Relaxed surfaces of MgTiN2 (R-3m)

Miller indices refer to the conventional cell with roughly a = 3.0 Å, c = 14.8 Å. A slab's termination, or an adsorbate's site, needn't be the most stable one. Unless it was free, the lattice is the bulk crystal's, which may come from another functional.

A (10-14) slab with CO added as an adsorbate (1 C, 8 Mg, 16 N, 1 O and 8 Ti atoms), relaxed in r2SCAN+rVV10 with the first 16 atoms held:
34
Lattice="6.0106 0 0 0 6.0609 0 0 0 21.2169" pbc="T T F"
Mg 1.503 1.62 6.113
Mg 4.508 1.62 6.113
N 0 3.223 6.095
N 3.005 3.223 6.095
N 0 6.058 6.229
N 3.005 6.058 6.229
Ti 1.503 4.549 6.288
Ti 4.508 4.549 6.288
Ti 0 0.137 8.215
Ti 3.005 0.137 8.215
N 1.503 4.66 8.217
N 4.508 4.66 8.217
N 1.503 1.486 8.347
N 4.508 1.486 8.347
Mg 0 3.071 8.319
Mg 3.005 3.071 8.319
N 3.02 0.103 10.348
N 0.025 0.118 10.394
Ti 1.413 1.493 10.437
Mg 1.519 4.591 10.402
Mg 4.54 4.587 10.382
Ti 4.473 1.463 10.519
N 0.044 2.969 10.471
N 3.037 3.005 10.503
Ti 3.104 3.123 12.413
N 4.413 1.608 12.47
Ti 0.036 3.201 12.517
N 1.536 1.515 12.552
N 1.499 4.429 12.591
N 4.496 4.452 12.617
Mg 2.996 6.001 12.599
Mg 5.949 5.961 12.768
C 0.862 1.727 13.739
O 0.682 0.816 14.57

A (10-14) slab with CO added as an adsorbate (1 C, 8 Mg, 16 N, 1 O and 8 Ti atoms), relaxed in r2SCAN+rVV10 with the first 16 atoms held:
34
Lattice="6.0106 0 0 0 6.0609 0 0 0 21.2169" pbc="T T F"
Mg 1.503 1.62 6.113
Mg 4.508 1.62 6.113
N 0 3.223 6.095
N 3.005 3.223 6.095
N 0 6.058 6.229
N 3.005 6.058 6.229
Ti 1.503 4.549 6.288
Ti 4.508 4.549 6.288
Ti 0 0.137 8.215
Ti 3.005 0.137 8.215
N 1.503 4.66 8.217
N 4.508 4.66 8.217
N 1.503 1.486 8.347
N 4.508 1.486 8.347
Mg 0 3.071 8.319
Mg 3.005 3.071 8.319
N 0 0.106 10.373
N 3.005 0.102 10.371
Mg 1.502 4.582 10.401
Mg 4.51 4.582 10.4
Ti 1.499 1.449 10.502
Ti 4.508 1.449 10.501
N 0.002 2.995 10.498
N 3.007 2.993 10.498
Ti 0.003 3.105 12.421
Ti 3.009 3.091 12.424
N 1.506 1.597 12.483
N 4.5 1.597 12.484
N 1.504 4.423 12.63
N 4.506 4.423 12.629
Mg 3.004 6.027 12.595
Mg 6.008 6.051 12.661
C 0.034 5.629 14.962
O 0.069 5.15 15.984

A (10-14) slab with CO added as an adsorbate (1 C, 8 Mg, 16 N, 1 O and 8 Ti atoms), relaxed in r2SCAN+rVV10 with the first 16 atoms held:
34
Lattice="6.0106 0 0 0 6.0609 0 0 0 21.2169" pbc="T T F"
Mg 1.503 1.62 6.113
Mg 4.508 1.62 6.113
N 0 3.223 6.095
N 3.005 3.223 6.095
N 0 6.058 6.229
N 3.005 6.058 6.229
Ti 1.503 4.549 6.288
Ti 4.508 4.549 6.288
Ti 0 0.137 8.215
Ti 3.005 0.137 8.215
N 1.503 4.66 8.217
N 4.508 4.66 8.217
N 1.503 1.486 8.347
N 4.508 1.486 8.347
Mg 0 3.071 8.319
Mg 3.005 3.071 8.319
N 0.004 0.108 10.379
N 3.014 0.104 10.364
Mg 1.516 4.587 10.396
Mg 4.532 4.579 10.401
Ti 1.446 1.483 10.495
Ti 4.484 1.463 10.491
N 0.035 2.98 10.489
N 3.042 2.999 10.507
Ti 3.084 3.075 12.423
N 1.474 1.599 12.494
N 4.437 1.58 12.496
Ti 0.095 3.134 12.496
N 4.491 4.443 12.634
N 1.483 4.453 12.632
Mg 2.975 6.034 12.591
Mg 5.976 6.052 12.595
C 5.756 2.868 14.756
O 5.448 2.745 15.837

A (10-14) slab (8 Mg, 16 N and 8 Ti atoms), relaxed in HSE06+D4 with the first 16 atoms held:
32
Lattice="6.0106 0 0 0 6.0609 0 0 0 21.2169" pbc="T T F"
Mg 1.503 1.62 6.113
Mg 4.508 1.62 6.113
N 0 3.223 6.095
N 3.005 3.223 6.095
N 0 6.058 6.229
N 3.005 6.058 6.229
Ti 1.503 4.549 6.288
Ti 4.508 4.549 6.288
Ti 0 0.137 8.215
Ti 3.005 0.137 8.215
N 1.503 4.66 8.217
N 4.508 4.66 8.217
N 1.503 1.486 8.347
N 4.508 1.486 8.347
Mg 0 3.071 8.319
Mg 3.005 3.071 8.319
N 0 0.115 10.338
N 3.005 0.115 10.338
Mg 1.503 4.579 10.372
Mg 4.508 4.579 10.372
Ti 1.503 1.456 10.472
Ti 4.508 1.456 10.472
N 0 2.979 10.475
N 3.005 2.979 10.475
N 1.503 1.6 12.439
N 4.508 1.6 12.439
Ti 0 3.098 12.38
Ti 3.005 3.098 12.38
N 1.503 4.413 12.574
N 4.508 4.413 12.574
Mg 0 6.026 12.551
Mg 3.005 6.026 12.551

A (10-14) slab with CO added as an adsorbate (1 C, 8 Mg, 16 N, 1 O and 8 Ti atoms), relaxed in HSE06+D4 with the first 16 atoms held:
34
Lattice="6.0106 0 0 0 6.0609 0 0 0 21.2169" pbc="T T F"
Mg 1.503 1.62 6.113
Mg 4.508 1.62 6.113
N 0 3.223 6.095
N 3.005 3.223 6.095
N 0 6.058 6.229
N 3.005 6.058 6.229
Ti 1.503 4.549 6.288
Ti 4.508 4.549 6.288
Ti 0 0.137 8.215
Ti 3.005 0.137 8.215
N 1.503 4.66 8.217
N 4.508 4.66 8.217
N 1.503 1.486 8.347
N 4.508 1.486 8.347
Mg 0 3.071 8.319
Mg 3.005 3.071 8.319
N 3.018 0.113 10.317
N 0.028 0.128 10.361
Ti 1.411 1.492 10.409
N 0.047 2.953 10.447
Mg 1.52 4.588 10.375
Mg 4.542 4.586 10.354
Ti 4.473 1.467 10.49
N 3.039 2.994 10.476
N 4.41 1.616 12.419
Ti 3.11 3.12 12.364
N 1.537 1.521 12.505
Ti 0.041 3.196 12.47
N 1.502 4.412 12.543
Mg 2.995 5.996 12.548
N 4.498 4.439 12.566
Mg 5.948 5.951 12.711
C 0.848 1.729 13.678
O 0.676 0.822 14.505

A (10-14) slab with CO added as an adsorbate (1 C, 8 Mg, 16 N, 1 O and 8 Ti atoms), relaxed in HSE06+D4 with the first 16 atoms held:
34
Lattice="6.0106 0 0 0 6.0609 0 0 0 21.2169" pbc="T T F"
Mg 1.503 1.62 6.113
Mg 4.508 1.62 6.113
N 0 3.223 6.095
N 3.005 3.223 6.095
N 0 6.058 6.229
N 3.005 6.058 6.229
Ti 1.503 4.549 6.288
Ti 4.508 4.549 6.288
Ti 0 0.137 8.215
Ti 3.005 0.137 8.215
N 1.503 4.66 8.217
N 4.508 4.66 8.217
N 1.503 1.486 8.347
N 4.508 1.486 8.347
Mg 0 3.071 8.319
Mg 3.005 3.071 8.319
N 0.004 0.117 10.344
N 3.013 0.111 10.329
Mg 1.517 4.585 10.366
Mg 4.532 4.577 10.373
Ti 1.446 1.483 10.462
Ti 4.483 1.463 10.459
N 0.038 2.968 10.463
N 3.044 2.986 10.479
N 1.471 1.606 12.443
N 4.433 1.585 12.444
Ti 0.101 3.131 12.438
Ti 3.09 3.07 12.372
Mg 2.973 6.027 12.532
Mg 5.973 6.046 12.535
N 1.48 4.439 12.578
N 4.49 4.429 12.583
C 5.749 2.887 14.727
O 5.439 2.797 15.804
